Relaxed structures from a DFT study of N on O's site next to interstitial Zn in ZnO (P63mc)

They can include metastable forms, forms that only their symmetry keeps from distorting, and reference structures, such as a clean host or a free molecule. Many lattices were held, and may come from another functional. Learned potentials proposed many of the starting structures, and made any amorphous part.

A supercell with the defect (1 N, 69 O and 71 Zn atoms, charge +1), relaxed in r2SCAN:
141
Lattice="0 11.2078 -5.2115 8.0885 -8.4059 -5.2115 -8.0885 -8.4059 -5.2115" pbc="T T T"
Zn 0.47 -5.727 -14.762
O 0.009 -9.361 -13.659
O 0.027 -3.818 -13.691
O 1.546 -6.49 -13.368
Zn -1.64 -4.648 -12.98
Zn -3.217 -1.903 -13.022
Zn 0.007 -1.907 -13.045
Zn 3.247 -1.85 -13.014
Zn -0.026 -7.603 -12.856
Zn 1.722 -4.551 -12.804
O -4.661 0.794 -11.216
O -0.023 -12.937 -11.108
O 1.626 -10.262 -11.058
O -1.613 -10.247 -11.073
O 3.232 -7.467 -11.052
O -3.214 -7.421 -11.107
O -3.203 -1.912 -11.054
O 0.004 -1.888 -11.071
O 4.784 0.905 -11.087
O -1.608 -4.679 -11.03
O 3.23 -1.868 -11.036
O -1.594 0.913 -11.041
O 1.606 0.913 -11.041
O -0.025 -7.494 -10.932
O 1.624 -4.638 -10.887
Zn -0.041 -14.763 -10.603
Zn 6.343 1.859 -10.565
Zn -1.661 -12.091 -10.418
Zn 1.646 -12.124 -10.427
Zn 0.009 -9.382 -10.371
Zn 1.623 -6.552 -10.396
Zn -1.631 -6.526 -10.356
Zn -3.24 -3.761 -10.399
Zn -0.03 -3.714 -10.355
Zn -4.821 -0.992 -10.427
Zn -1.606 -0.95 -10.417
Zn 1.606 -0.948 -10.406
Zn 4.847 -0.95 -10.419
Zn -3.2 1.864 -10.425
Zn 0.004 1.866 -10.412
Zn 3.192 1.873 -10.424
Zn 3.278 -3.706 -10.35
O -3.153 -9.306 -8.5
O 3.21 -9.335 -8.452
O -4.862 -6.548 -8.463
O 4.827 -6.533 -8.456
O -6.448 -3.73 -8.465
O 6.449 -3.721 -8.482
O -4.851 -0.916 -8.459
O -3.248 1.863 -8.454
O 3.262 1.868 -8.45
O 6.62 1.907 -8.548
O 4.858 4.641 -8.45
O 1.617 4.664 -8.454
O -1.608 -12.163 -8.447
O 1.613 -12.161 -8.45
O 0.014 -9.351 -8.412
O -1.636 -6.529 -8.397
O 1.602 -6.535 -8.42
O -3.247 -3.736 -8.428
O -0.021 -3.714 -8.392
O 3.243 -3.703 -8.382
O -1.614 -0.939 -8.437
O 1.62 -0.932 -8.427
O 4.867 -0.897 -8.442
O 0.012 1.859 -8.43
O -4.827 4.688 -8.402
O -1.614 4.666 -8.44
Zn -4.68 -10.38 -8.036
Zn 4.811 -10.278 -7.862
Zn 4.911 0.981 -7.867
Zn -1.588 -10.292 -7.797
Zn 1.623 -10.296 -7.801
Zn -3.255 -7.467 -7.783
Zn -0.012 -7.478 -7.802
Zn 3.217 -7.47 -7.817
Zn -4.853 -4.687 -7.801
Zn -1.633 -4.661 -7.78
Zn 1.608 -4.662 -7.829
Zn 4.86 -4.674 -7.828
Zn -6.447 -1.877 -7.818
Zn -3.239 -1.863 -7.813
Zn 6.464 -1.878 -7.832
Zn 0.003 -1.848 -7.775
Zn 3.247 -1.827 -7.782
Zn -4.868 0.946 -7.829
Zn -1.62 0.934 -7.827
Zn 1.637 0.936 -7.807
Zn -3.216 3.728 -7.814
Zn 0.003 3.735 -7.828
Zn 3.221 3.736 -7.823
Zn -1.627 6.528 -7.82
Zn 1.624 6.527 -7.829
Zn -6.234 -9.416 -6.114
O 6.436 -7.449 -5.86
O 4.866 -4.675 -5.854
O 1.618 6.555 -5.852
N -6.582 -7.536 -5.778
O -3.272 -7.479 -5.815
O -0.022 -7.48 -5.823
O 3.217 -7.475 -5.838
O -4.865 -4.71 -5.827
O -1.629 -4.675 -5.813
O 1.599 -4.676 -5.849
O -3.245 -1.879 -5.835
O 0.007 -1.853 -5.786
O 3.247 -1.847 -5.794
O -1.627 0.939 -5.847
O 1.62 0.927 -5.823
O -3.238 3.745 -5.834
O 0.006 3.748 -5.85
O 3.236 3.738 -5.849
O -1.607 6.566 -5.841
O 0.008 9.381 -5.838
Zn 3.228 -3.76 -5.283
Zn 4.884 -0.873 -5.266
Zn -4.956 -6.605 -5.181
Zn -1.647 -6.547 -5.21
Zn 1.594 -6.539 -5.221
Zn 4.818 -6.529 -5.211
Zn -3.258 -3.758 -5.215
Zn -0.008 -3.745 -5.222
Zn -4.852 -0.921 -5.216
Zn -1.64 -0.924 -5.226
Zn 1.624 -0.921 -5.166
Zn -3.244 1.875 -5.222
Zn -0.006 1.877 -5.244
Zn 3.24 1.873 -5.225
Zn -1.613 4.684 -5.244
Zn 1.624 4.68 -5.231
Zn 0.013 7.494 -5.208
O 3.257 -3.827 -3.303
O -0.031 1.907 -3.265
O 0 -3.752 -3.235
O -3.232 -3.735 -3.238
O -1.647 -0.916 -3.232
O 1.659 -0.971 -3.139
Zn -0.067 -1.898 -2.69
Zn -0.006 3.791 -2.673
Zn -1.637 0.965 -2.641
Zn 1.583 1.037 -2.572
